Relaxed structures from a DFT study of Re at the coincidence interface of Mo(110) with O-terminated α-quartz SiO2(0001)

They can include metastable forms and reference structures, such as a clean host or a free molecule. Learned potentials proposed many of the starting structures, and made any amorphous part.

A periodic cell (Mo100O72ReSi30), relaxed in r2SCAN with the first 35 atoms held:
203
Lattice="-5.4572 7.7176 0 -11.8239 -5.1451 0 0.0711 -0.8247 23.7967" pbc="T T T"
Mo -11.497 -1.322 0.016
Mo -6.066 6.372 0.036
Mo -10.755 -3.882 0.142
Mo -14.227 -1.244 0.085
Mo -3.311 -1.147 0.101
Mo -9.755 1.146 0.109
Mo -10.728 4.047 0.104
Mo -8.928 -1.288 0.152
Mo -15.163 1.236 0.177
Mo -4.249 1.394 0.173
Mo -5.194 3.97 0.153
Si -12.531 -2.792 21.05
Si -7.523 -2.19 21.165
Si -2.848 -1.933 21.163
Si -14.877 1.474 21.179
Si -10.098 1.715 21.177
Si -5.642 1.717 21.191
O -11.284 -2.181 21.86
O -13.486 1.748 22.001
O -7.02 1.66 22.048
O -8.462 -3.113 22.134
O -4.182 -2.129 22.053
O -1.855 1.932 22.136
O -6.837 -1.115 22.19
O -10.925 0.724 22.181
O -9.459 2.805 22.216
O -1.784 -1.354 22.317
O -4.506 1.902 22.337
O -16.039 1.476 22.351
Mo -13.236 3.101 23.634
Mo -7.103 0.399 23.694
Mo -1.542 0.508 23.728
Mo -12.432 0.595 23.664
Mo -7.851 2.904 23.659
Mo -5.852 -2.061 23.792
Mo -11.587 2.62 2.144
Mo -11.581 -5.105 2.21
Mo -9.725 -2.565 2.228
Mo -13.322 0.015 2.231
Mo -10.666 0.045 2.244
Mo -7.89 -0.005 2.249
Mo -5.203 0.037 2.209
Mo -14.249 2.587 2.202
Mo -8.794 2.593 2.157
Mo -6.12 2.617 2.205
Mo -3.339 2.594 2.225
Mo -9.715 5.157 2.216
Mo -7.018 5.183 2.211
Mo -12.469 -2.542 2.257
Mo -7.02 -2.511 2.252
Mo -2.426 0.028 2.284
Mo -4.252 5.176 2.265
Mo -9.742 1.321 4.44
Mo -10.623 3.879 4.437
Mo -7.915 3.882 4.449
Mo -10.633 -3.836 4.478
Mo -14.269 -1.252 4.481
Mo -11.545 -1.276 4.483
Mo -6.081 -1.273 4.451
Mo -3.367 -1.255 4.463
Mo -8.835 -1.243 4.467
Mo -15.182 1.319 4.463
Mo -12.447 1.32 4.461
Mo -7.007 1.313 4.45
Mo -4.272 1.311 4.471
Mo -1.544 1.316 4.467
Mo -13.356 3.884 4.454
Mo -5.183 3.875 4.465
Mo -6.083 6.445 4.48
Mo -11.546 -5.098 6.691
Mo -7.001 -2.551 6.672
Mo -12.457 -2.538 6.702
Mo -9.727 -2.548 6.702
Mo -13.364 0.01 6.687
Mo -10.646 0.026 6.702
Mo -7.909 0.019 6.671
Mo -5.179 0.034 6.678
Mo -2.435 0.028 6.7
Mo -14.279 2.599 6.688
Mo -11.553 2.596 6.689
Mo -8.82 2.604 6.68
Mo -6.092 2.605 6.68
Mo -3.358 2.597 6.692
Mo -9.728 5.163 6.684
Mo -6.994 5.174 6.686
Mo -4.258 5.165 6.698
Mo -10.623 -3.805 8.928
Re -14.285 -1.275 8.931
Mo -6.075 -1.286 8.9
Mo -3.366 -1.259 8.912
Mo -8.857 -1.234 8.914
Mo -15.179 1.312 8.904
Mo -12.459 1.305 8.882
Mo -9.719 1.308 8.922
Mo -7.014 1.337 8.894
Mo -4.216 1.287 8.897
Mo -10.625 3.87 8.941
Mo -7.931 3.896 8.943
Mo -5.165 3.901 8.934
Mo -6.082 6.459 8.874
Mo -11.575 -1.264 9.021
Mo -1.526 1.345 9.011
Mo -13.373 3.873 8.95
Mo -5.205 0.033 10.945
Mo -11.542 2.462 10.945
Mo -7.003 5.317 10.935
Mo -11.492 -5.121 11.021
Mo -7.877 0.001 10.962
Mo -13.406 0.065 11.041
Mo -5.968 2.439 11.041
Mo -7.118 -2.398 11.1
Mo -14.242 2.585 11.139
Mo -4.286 5.181 11.111
Mo -9.574 -2.48 11.227
Mo -10.805 -0.016 11.206
Mo -2.267 0.068 11.167
Mo -3.515 2.528 11.195
Mo -8.794 2.775 11.258
Mo -9.776 4.969 11.264
O -10.201 -4.12 12.511
O -14.696 -0.968 12.49
O -4.112 -0.839 12.497
O -8.937 0.815 12.562
O -12.725 2.725 12.695
O -7.186 2.857 12.71
O -5.792 5.069 12.664
O -5.891 -2.802 12.795
O -0.636 0.109 12.837
O -2.967 1.375 12.825
O -10.171 -1.369 12.876
O -12.445 0.008 12.861
Si -13.579 -0.765 13.72
Si -9.306 -0.277 13.732
Si -3.687 0.201 13.691
Si -11.945 3.711 13.725
Si -6.457 3.975 13.651
Si -11.17 -4.713 13.758
O -13.032 -2.153 14.285
O -15.749 1.768 14.294
O -8.008 -0.909 14.463
O -10.754 2.952 14.524
O -5.292 3.251 14.499
O -4.941 0.675 14.586
O -2.647 -0.516 14.684
O -7.506 4.635 14.672
O -7.553 -3.459 14.814
O -10.201 0.406 14.881
O -14.2 -0.071 15.032
O -11.5 -3.929 15.13
Si -5.395 1.956 15.455
Si -7.799 -2.063 15.588
Si -15.219 1.029 15.621
Si -10.529 1.792 15.633
Si -8.06 5.851 15.561
Si -12.503 -2.776 15.668
O -4.073 -2.297 16.04
O -6.896 1.723 15.975
O -4.658 5.524 16.391
O -9.114 -2.184 16.487
O -6.556 -1.742 16.547
O -11.862 1.569 16.485
O -11.678 -1.752 16.607
O -1.9 1.832 16.58
O -14.421 1.951 16.686
O -9.34 2.178 16.652
O -4.475 2.237 16.73
O -7.15 6.169 16.846
Si -5.121 -1.983 17.219
Si -7.871 1.9 17.246
Si -10.335 -1.907 17.494
Si -13.046 1.822 17.534
Si -3.103 2.328 17.547
Si -5.692 6.061 17.514
O -4.707 -0.617 17.964
O -11.557 -5.382 18.05
O -14.739 -1.309 18.08
O -7.789 0.553 18.142
O -7.455 3.157 18.17
O -10.553 4.504 18.267
O -10.109 -0.557 18.356
O -12.792 3.197 18.353
O -10.424 -3.125 18.529
O -13.087 0.606 18.592
O -3.24 1.376 18.836
O -5.785 5.081 18.781
Si -10.953 -4.463 19.222
Si -8.781 -0.167 19.204
Si -13.917 -0.593 19.275
Si -4.083 0.077 19.27
Si -11.529 3.669 19.252
Si -6.688 3.897 19.381
O -8.204 -1.512 19.869
O -10.862 2.365 19.914
O -12.976 -1.695 19.953
O -3.006 -0.872 19.982
O -15.19 2.573 20.039
O -5.657 2.94 20.151
O -12.138 -4.15 20.265
O -5.288 0.412 20.3
O -14.863 0.032 20.433
O -8.986 0.829 20.435
O -6.405 -3.129 20.513
O -7.752 4.435 20.473

A periodic cell (Mo100O72ReSi30), relaxed in r2SCAN with the first 35 atoms held:
203
Lattice="-5.4572 7.7176 0 -11.8239 -5.1451 0 0.0711 -0.8247 23.7967" pbc="T T T"
Mo -11.497 -1.322 0.016
Mo -6.066 6.372 0.036
Mo -10.755 -3.882 0.142
Mo -14.227 -1.244 0.085
Mo -3.311 -1.147 0.101
Mo -9.755 1.146 0.109
Mo -10.728 4.047 0.104
Mo -8.928 -1.288 0.152
Mo -15.163 1.236 0.177
Mo -4.249 1.394 0.173
Mo -5.194 3.97 0.153
Si -12.531 -2.792 21.05
Si -7.523 -2.19 21.165
Si -2.848 -1.933 21.163
Si -14.877 1.474 21.179
Si -10.098 1.715 21.177
Si -5.642 1.717 21.191
O -11.284 -2.181 21.86
O -13.486 1.748 22.001
O -7.02 1.66 22.048
O -8.462 -3.113 22.134
O -4.182 -2.129 22.053
O -1.855 1.932 22.136
O -6.837 -1.115 22.19
O -10.925 0.724 22.181
O -9.459 2.805 22.216
O -1.784 -1.354 22.317
O -4.506 1.902 22.337
O -16.039 1.476 22.351
Mo -13.236 3.101 23.634
Mo -7.103 0.399 23.694
Mo -1.542 0.508 23.728
Mo -12.432 0.595 23.664
Mo -7.851 2.904 23.659
Mo -5.852 -2.061 23.792
Mo -11.586 2.619 2.144
Mo -11.58 -5.105 2.209
Mo -9.723 -2.566 2.226
Mo -13.321 0.014 2.232
Mo -10.666 0.045 2.245
Mo -7.889 -0.005 2.249
Mo -5.202 0.037 2.209
Mo -14.248 2.586 2.202
Mo -8.794 2.592 2.157
Mo -6.119 2.616 2.206
Mo -3.337 2.594 2.227
Mo -9.714 5.157 2.216
Mo -7.017 5.182 2.211
Mo -12.467 -2.543 2.257
Mo -7.019 -2.512 2.251
Mo -2.426 0.028 2.283
Mo -4.251 5.174 2.265
Mo -6.08 -1.274 4.45
Mo -9.741 1.32 4.44
Mo -10.622 3.877 4.437
Mo -7.914 3.88 4.448
Mo -10.629 -3.839 4.474
Mo -14.265 -1.256 4.486
Mo -11.541 -1.279 4.482
Mo -3.366 -1.256 4.463
Mo -8.833 -1.243 4.463
Mo -15.182 1.316 4.463
Mo -12.448 1.317 4.466
Mo -7.006 1.312 4.452
Mo -4.27 1.311 4.474
Mo -1.54 1.313 4.468
Mo -13.354 3.882 4.454
Mo -5.182 3.873 4.465
Mo -6.085 6.442 4.474
Mo -11.541 -5.099 6.688
Mo -9.722 -2.551 6.695
Mo -7.001 -2.552 6.672
Mo -12.444 -2.548 6.702
Mo -13.361 0.008 6.691
Mo -10.645 0.025 6.703
Mo -7.91 0.016 6.669
Mo -5.179 0.031 6.679
Mo -2.433 0.027 6.699
Mo -14.28 2.599 6.69
Mo -11.552 2.597 6.69
Mo -8.818 2.603 6.68
Mo -6.091 2.603 6.68
Mo -3.354 2.594 6.698
Mo -9.726 5.162 6.684
Mo -6.994 5.175 6.685
Mo -4.26 5.166 6.697
Re -10.621 -3.813 8.918
Mo -14.281 -1.282 8.941
Mo -6.079 -1.291 8.901
Mo -3.367 -1.262 8.913
Mo -8.867 -1.243 8.912
Mo -15.183 1.316 8.904
Mo -12.458 1.31 8.881
Mo -9.72 1.306 8.922
Mo -7.018 1.331 8.893
Mo -4.226 1.278 8.899
Mo -13.38 3.873 8.949
Mo -10.619 3.871 8.94
Mo -7.925 3.897 8.944
Mo -5.171 3.901 8.935
Mo -6.08 6.464 8.876
Mo -11.559 -1.285 9.028
Mo -1.513 1.325 9.003
Mo -5.212 0.03 10.945
Mo -11.543 2.467 10.943
Mo -7.003 5.322 10.938
Mo -11.5 -5.11 11.017
Mo -7.884 -0.001 10.961
Mo -13.416 0.076 11.046
Mo -5.972 2.438 11.045
Mo -7.122 -2.399 11.094
Mo -14.247 2.598 11.128
Mo -4.293 5.196 11.125
Mo -9.585 -2.471 11.218
Mo -10.809 -0.014 11.21
Mo -2.269 0.07 11.164
Mo -3.53 2.537 11.206
Mo -8.797 2.772 11.258
Mo -9.778 4.967 11.263
O -10.203 -4.113 12.503
O -14.7 -0.959 12.499
O -4.113 -0.841 12.493
O -8.936 0.815 12.566
O -12.735 2.724 12.691
O -7.192 2.858 12.711
O -5.803 5.072 12.674
O -5.897 -2.805 12.791
O -0.629 0.107 12.836
O -2.961 1.368 12.823
O -10.162 -1.375 12.878
O -12.436 0 12.861
Si -13.575 -0.762 13.722
Si -9.303 -0.278 13.735
Si -3.682 0.195 13.69
Si -11.952 3.708 13.72
Si -6.461 3.97 13.656
Si -11.163 -4.709 13.755
O -13.038 -2.154 14.289
O -15.736 1.777 14.29
O -8.004 -0.907 14.468
O -10.761 2.947 14.518
O -5.289 3.242 14.493
O -4.932 0.668 14.591
O -2.639 -0.53 14.675
O -7.506 4.619 14.688
O -7.557 -3.459 14.813
O -10.203 0.402 14.881
O -14.189 -0.063 15.034
O -11.497 -3.926 15.128
Si -5.39 1.951 15.455
Si -7.8 -2.064 15.589
Si -15.213 1.035 15.62
Si -10.529 1.791 15.63
Si -8.06 5.845 15.563
Si -12.504 -2.778 15.669
O -4.075 -2.295 16.041
O -6.89 1.717 15.976
O -4.658 5.531 16.382
O -9.117 -2.183 16.486
O -11.859 1.571 16.488
O -11.68 -1.752 16.607
O -6.558 -1.747 16.551
O -1.897 1.826 16.582
O -9.336 2.181 16.642
O -14.419 1.954 16.689
O -4.472 2.241 16.728
O -7.151 6.169 16.849
Si -5.121 -1.983 17.221
Si -7.87 1.899 17.243
Si -10.337 -1.907 17.494
Si -13.044 1.825 17.536
Si -3.101 2.328 17.547
Si -5.69 6.06 17.511
O -4.709 -0.616 17.964
O -11.556 -5.384 18.052
O -14.734 -1.308 18.078
O -7.793 0.552 18.14
O -7.456 3.155 18.169
O -10.549 4.505 18.27
O -10.111 -0.558 18.358
O -12.79 3.2 18.354
O -10.425 -3.126 18.528
O -13.086 0.609 18.594
O -3.241 1.378 18.838
O -5.78 5.075 18.774
Si -10.953 -4.463 19.222
Si -8.783 -0.167 19.204
Si -13.915 -0.592 19.275
Si -4.084 0.078 19.271
Si -11.527 3.67 19.254
Si -6.687 3.896 19.378
O -8.203 -1.512 19.868
O -10.861 2.365 19.913
O -12.975 -1.695 19.953
O -3.007 -0.872 19.982
O -15.19 2.574 20.04
O -5.658 2.94 20.15
O -12.139 -4.15 20.265
O -5.289 0.412 20.3
O -14.864 0.033 20.432
O -8.986 0.828 20.436
O -6.404 -3.129 20.515
O -7.749 4.437 20.471

A periodic cell (Mo100O72ReSi30), relaxed in r2SCAN with the first 35 atoms held:
203
Lattice="-5.4572 7.7176 0 -11.8239 -5.1451 0 0.0711 -0.8247 23.7967" pbc="T T T"
Mo -11.497 -1.322 0.016
Mo -6.066 6.372 0.036
Mo -10.755 -3.882 0.142
Mo -14.227 -1.244 0.085
Mo -3.311 -1.147 0.101
Mo -9.755 1.146 0.109
Mo -10.728 4.047 0.104
Mo -8.928 -1.288 0.152
Mo -15.163 1.236 0.177
Mo -4.249 1.394 0.173
Mo -5.194 3.97 0.153
Si -12.531 -2.792 21.05
Si -7.523 -2.19 21.165
Si -2.848 -1.933 21.163
Si -14.877 1.474 21.179
Si -10.098 1.715 21.177
Si -5.642 1.717 21.191
O -11.284 -2.181 21.86
O -13.486 1.748 22.001
O -7.02 1.66 22.048
O -8.462 -3.113 22.134
O -4.182 -2.129 22.053
O -1.855 1.932 22.136
O -6.837 -1.115 22.19
O -10.925 0.724 22.181
O -9.459 2.805 22.216
O -1.784 -1.354 22.317
O -4.506 1.902 22.337
O -16.039 1.476 22.351
Mo -13.236 3.101 23.634
Mo -7.103 0.399 23.694
Mo -1.542 0.508 23.728
Mo -12.432 0.595 23.664
Mo -7.851 2.904 23.659
Mo -5.852 -2.061 23.792
Mo -11.584 2.62 2.145
Mo -11.58 -5.105 2.208
Mo -9.723 -2.566 2.227
Mo -13.321 0.015 2.231
Mo -10.665 0.045 2.244
Mo -5.202 0.037 2.21
Mo -14.247 2.586 2.201
Mo -8.792 2.591 2.157
Mo -6.119 2.617 2.207
Mo -3.339 2.595 2.226
Mo -9.713 5.157 2.215
Mo -7.018 5.182 2.211
Mo -12.468 -2.543 2.257
Mo -7.019 -2.511 2.251
Mo -7.888 -0.005 2.25
Mo -2.426 0.029 2.283
Mo -4.252 5.175 2.265
Mo -9.739 1.32 4.44
Mo -10.622 3.875 4.432
Mo -7.915 3.881 4.45
Mo -10.629 -3.838 4.472
Mo -14.268 -1.253 4.481
Mo -11.541 -1.277 4.481
Mo -6.077 -1.275 4.453
Mo -3.366 -1.255 4.465
Mo -8.833 -1.244 4.465
Mo -15.181 1.318 4.46
Mo -12.446 1.317 4.462
Mo -7.002 1.31 4.455
Mo -4.269 1.31 4.475
Mo -1.541 1.317 4.462
Mo -13.353 3.883 4.453
Mo -5.185 3.876 4.468
Mo -6.086 6.445 4.478
Mo -11.544 -5.101 6.683
Mo -9.724 -2.552 6.697
Mo -6.999 -2.551 6.672
Mo -12.451 -2.544 6.695
Mo -13.36 0.011 6.684
Mo -10.643 0.027 6.699
Mo -7.906 0.015 6.672
Mo -5.172 0.027 6.685
Mo -2.434 0.024 6.704
Mo -14.275 2.597 6.685
Mo -11.547 2.598 6.687
Mo -8.818 2.604 6.68
Mo -6.089 2.602 6.684
Mo -3.356 2.597 6.695
Mo -9.722 5.162 6.69
Mo -7 5.177 6.69
Mo -4.262 5.167 6.695
Mo -10.619 -3.812 8.923
Mo -14.285 -1.28 8.937
Mo -6.068 -1.291 8.903
Re -3.366 -1.264 8.915
Mo -8.866 -1.238 8.912
Mo -15.176 1.316 8.899
Mo -12.453 1.311 8.88
Mo -9.714 1.31 8.922
Mo -7.011 1.329 8.891
Mo -4.216 1.275 8.901
Mo -13.368 3.877 8.948
Mo -10.618 3.876 8.941
Mo -7.926 3.896 8.947
Mo -5.175 3.908 8.933
Mo -6.079 6.462 8.873
Mo -11.566 -1.266 9.017
Mo -1.52 1.321 8.993
Mo -5.194 0.021 10.929
Mo -11.535 2.466 10.946
Mo -7.025 5.334 10.927
Mo -11.488 -5.119 11.021
Mo -7.879 0 10.958
Mo -13.417 0.075 11.047
Mo -5.97 2.435 11.042
Mo -7.121 -2.397 11.095
Mo -14.241 2.587 11.138
Mo -4.296 5.198 11.12
Mo -9.572 -2.481 11.23
Mo -10.808 -0.015 11.209
Mo -2.266 0.07 11.16
Mo -3.538 2.542 11.204
Mo -8.797 2.778 11.258
Mo -9.788 4.962 11.27
O -10.202 -4.119 12.512
O -14.705 -0.957 12.499
O -4.105 -0.845 12.491
O -8.938 0.815 12.56
O -12.721 2.725 12.694
O -7.195 2.849 12.709
O -5.819 5.068 12.653
O -5.891 -2.798 12.797
O -0.64 0.116 12.833
O -2.962 1.367 12.812
O -10.168 -1.371 12.877
O -12.438 -0.005 12.862
Si -6.472 3.972 13.647
Si -13.58 -0.763 13.723
Si -9.307 -0.275 13.732
Si -3.686 0.198 13.684
Si -11.946 3.713 13.725
Si -11.174 -4.71 13.756
O -13.053 -2.156 14.295
O -15.763 1.766 14.295
O -8.009 -0.905 14.467
O -10.756 2.956 14.528
O -5.299 3.256 14.492
O -4.939 0.68 14.574
O -2.648 -0.518 14.681
O -7.519 4.63 14.671
O -7.559 -3.457 14.81
O -10.205 0.409 14.877
O -14.19 -0.055 15.032
O -11.499 -3.921 15.127
Si -5.392 1.958 15.448
Si -7.802 -2.062 15.587
Si -15.219 1.034 15.621
Si -10.529 1.793 15.633
Si -8.063 5.85 15.559
Si -12.506 -2.775 15.672
O -4.075 -2.293 16.042
O -6.888 1.72 15.977
O -4.651 5.522 16.396
O -9.117 -2.183 16.488
O -6.559 -1.745 16.547
O -11.859 1.573 16.49
O -11.679 -1.747 16.605
O -1.891 1.824 16.593
O -9.335 2.177 16.646
O -14.421 1.961 16.683
O -4.465 2.24 16.716
O -7.146 6.166 16.84
Si -5.124 -1.983 17.22
Si -7.868 1.898 17.244
Si -10.338 -1.906 17.493
Si -13.048 1.827 17.534
Si -3.101 2.326 17.547
Si -5.69 6.059 17.514
O -4.713 -0.618 17.966
O -11.558 -5.383 18.05
O -14.738 -1.311 18.081
O -7.789 0.55 18.141
O -7.455 3.155 18.171
O -10.553 4.502 18.266
O -10.11 -0.556 18.357
O -12.795 3.199 18.356
O -10.428 -3.125 18.527
O -13.092 0.608 18.59
O -3.249 1.377 18.838
O -5.787 5.08 18.78
Si -10.955 -4.463 19.221
Si -8.782 -0.167 19.203
Si -13.917 -0.592 19.275
Si -4.087 0.076 19.272
Si -11.53 3.669 19.253
Si -6.689 3.896 19.381
O -8.205 -1.512 19.869
O -10.863 2.365 19.915
O -12.975 -1.694 19.953
O -3.008 -0.873 19.981
O -15.192 2.574 20.039
O -5.658 2.94 20.151
O -12.14 -4.15 20.265
O -5.291 0.41 20.302
O -14.864 0.032 20.433
O -8.986 0.83 20.434
O -6.403 -3.127 20.514
O -7.752 4.435 20.473

A periodic cell (Mo100O72ReSi30), relaxed in r2SCAN with the first 35 atoms held:
203
Lattice="-5.4572 7.7176 0 -11.8239 -5.1451 0 0.0711 -0.8247 23.7967" pbc="T T T"
Mo -11.497 -1.322 0.016
Mo -6.066 6.372 0.036
Mo -10.755 -3.882 0.142
Mo -14.227 -1.244 0.085
Mo -3.311 -1.147 0.101
Mo -9.755 1.146 0.109
Mo -10.728 4.047 0.104
Mo -8.928 -1.288 0.152
Mo -15.163 1.236 0.177
Mo -4.249 1.394 0.173
Mo -5.194 3.97 0.153
Si -12.531 -2.792 21.05
Si -7.523 -2.19 21.165
Si -2.848 -1.933 21.163
Si -14.877 1.474 21.179
Si -10.098 1.715 21.177
Si -5.642 1.717 21.191
O -11.284 -2.181 21.86
O -13.486 1.748 22.001
O -7.02 1.66 22.048
O -8.462 -3.113 22.134
O -4.182 -2.129 22.053
O -1.855 1.932 22.136
O -6.837 -1.115 22.19
O -10.925 0.724 22.181
O -9.459 2.805 22.216
O -1.784 -1.354 22.317
O -4.506 1.902 22.337
O -16.039 1.476 22.351
Mo -13.236 3.101 23.634
Mo -7.103 0.399 23.694
Mo -1.542 0.508 23.728
Mo -12.432 0.595 23.664
Mo -7.851 2.904 23.659
Mo -5.852 -2.061 23.792
Mo -11.586 2.619 2.142
Mo -11.58 -5.105 2.209
Mo -9.725 -2.565 2.227
Mo -13.322 0.014 2.231
Mo -10.666 0.045 2.245
Mo -7.89 -0.005 2.249
Mo -5.202 0.037 2.209
Mo -14.248 2.586 2.201
Mo -8.794 2.592 2.157
Mo -6.119 2.617 2.206
Mo -3.337 2.593 2.226
Mo -9.714 5.157 2.215
Mo -7.018 5.182 2.209
Mo -12.468 -2.542 2.258
Mo -7.02 -2.512 2.252
Mo -2.426 0.029 2.284
Mo -4.252 5.175 2.264
Mo -9.742 1.32 4.439
Mo -13.353 3.884 4.45
Mo -10.622 3.877 4.435
Mo -7.914 3.881 4.447
Mo -10.628 -3.838 4.476
Mo -14.27 -1.253 4.483
Mo -11.546 -1.277 4.485
Mo -6.08 -1.273 4.45
Mo -3.366 -1.256 4.462
Mo -8.835 -1.244 4.465
Mo -15.182 1.317 4.462
Mo -12.448 1.317 4.464
Mo -7.006 1.311 4.45
Mo -4.27 1.31 4.473
Mo -1.539 1.313 4.469
Mo -5.184 3.873 4.461
Mo -6.083 6.444 4.478
Mo -11.538 -5.105 6.693
Mo -9.726 -2.552 6.698
Mo -7.003 -2.553 6.67
Mo -12.451 -2.544 6.701
Mo -13.368 0.014 6.692
Mo -10.646 0.028 6.702
Mo -7.909 0.018 6.668
Mo -5.179 0.031 6.676
Mo -2.433 0.023 6.699
Mo -14.278 2.595 6.689
Mo -11.552 2.596 6.688
Mo -8.818 2.604 6.679
Mo -6.09 2.605 6.678
Mo -3.355 2.597 6.695
Mo -9.728 5.161 6.684
Mo -6.995 5.174 6.684
Mo -4.26 5.168 6.698
Mo -10.618 -3.816 8.925
Mo -14.286 -1.273 8.938
Mo -6.079 -1.29 8.898
Mo -3.373 -1.265 8.912
Mo -8.862 -1.238 8.911
Re -15.181 1.314 8.909
Mo -12.46 1.311 8.883
Mo -9.713 1.311 8.921
Mo -7.013 1.335 8.891
Mo -4.22 1.28 8.897
Mo -13.377 3.868 8.947
Mo -10.625 3.868 8.939
Mo -7.925 3.897 8.943
Mo -5.166 3.905 8.932
Mo -6.079 6.457 8.876
Mo -11.568 -1.26 9.018
Mo -1.518 1.32 9.001
Mo -5.207 0.027 10.943
Mo -11.538 2.463 10.946
Mo -7.01 5.32 10.939
Mo -11.476 -5.136 11.018
Mo -7.882 0.002 10.959
Mo -13.432 0.088 11.042
Mo -5.97 2.44 11.04
Mo -7.121 -2.401 11.092
Mo -14.244 2.593 11.139
Mo -4.289 5.187 11.123
Mo -9.573 -2.477 11.226
Mo -10.81 -0.019 11.207
Mo -2.264 0.07 11.164
Mo -3.529 2.532 11.204
Mo -8.798 2.77 11.255
Mo -9.775 4.969 11.261
O -10.192 -4.117 12.511
O -14.707 -0.961 12.499
O -4.12 -0.846 12.498
O -8.931 0.819 12.566
O -12.73 2.709 12.701
O -7.186 2.862 12.705
O -5.798 5.077 12.674
O -5.901 -2.812 12.786
O -12.436 -0.016 12.843
O -0.632 0.124 12.823
O -2.966 1.366 12.822
O -10.163 -1.37 12.878
Si -13.576 -0.764 13.716
Si -9.303 -0.273 13.734
Si -3.684 0.192 13.69
Si -11.954 3.705 13.722
Si -6.456 3.972 13.653
Si -11.169 -4.706 13.753
O -13.048 -2.154 14.292
O -15.757 1.771 14.293
O -8.005 -0.903 14.469
O -10.76 2.955 14.527
O -5.287 3.242 14.49
O -4.93 0.667 14.593
O -2.636 -0.53 14.673
O -7.504 4.619 14.684
O -7.563 -3.457 14.807
O -10.206 0.408 14.877
O -14.18 -0.048 15.023
O -11.499 -3.921 15.125
Si -5.388 1.952 15.455
Si -7.8 -2.063 15.587
Si -15.213 1.037 15.617
Si -10.529 1.794 15.633
Si -8.054 5.845 15.561
Si -12.505 -2.776 15.67
O -4.068 -2.294 16.043
O -6.888 1.719 15.976
O -4.646 5.522 16.391
O -9.115 -2.181 16.488
O -6.554 -1.751 16.545
O -11.857 1.571 16.492
O -11.679 -1.75 16.606
O -1.895 1.825 16.587
O -9.334 2.179 16.644
O -14.418 1.961 16.683
O -4.47 2.242 16.728
O -7.141 6.169 16.843
Si -5.119 -1.984 17.219
Si -7.867 1.899 17.244
Si -10.336 -1.906 17.493
Si -13.045 1.828 17.535
Si -3.1 2.326 17.549
Si -5.683 6.058 17.512
O -4.711 -0.617 17.965
O -11.551 -5.385 18.051
O -14.734 -1.31 18.079
O -7.79 0.55 18.14
O -7.454 3.155 18.17
O -10.549 4.503 18.268
O -10.111 -0.556 18.357
O -12.791 3.201 18.354
O -10.425 -3.125 18.527
O -13.091 0.611 18.592
O -3.243 1.377 18.839
O -5.781 5.076 18.777
Si -10.952 -4.463 19.222
Si -8.782 -0.167 19.203
Si -13.916 -0.591 19.276
Si -4.086 0.077 19.271
Si -11.527 3.671 19.253
Si -6.686 3.897 19.379
O -8.205 -1.512 19.869
O -10.863 2.365 19.914
O -12.974 -1.692 19.955
O -3.008 -0.873 19.982
O -15.19 2.575 20.041
O -5.657 2.94 20.151
O -12.139 -4.149 20.263
O -5.291 0.411 20.301
O -14.864 0.033 20.433
O -8.986 0.83 20.434
O -6.403 -3.127 20.514
O -7.75 4.437 20.471
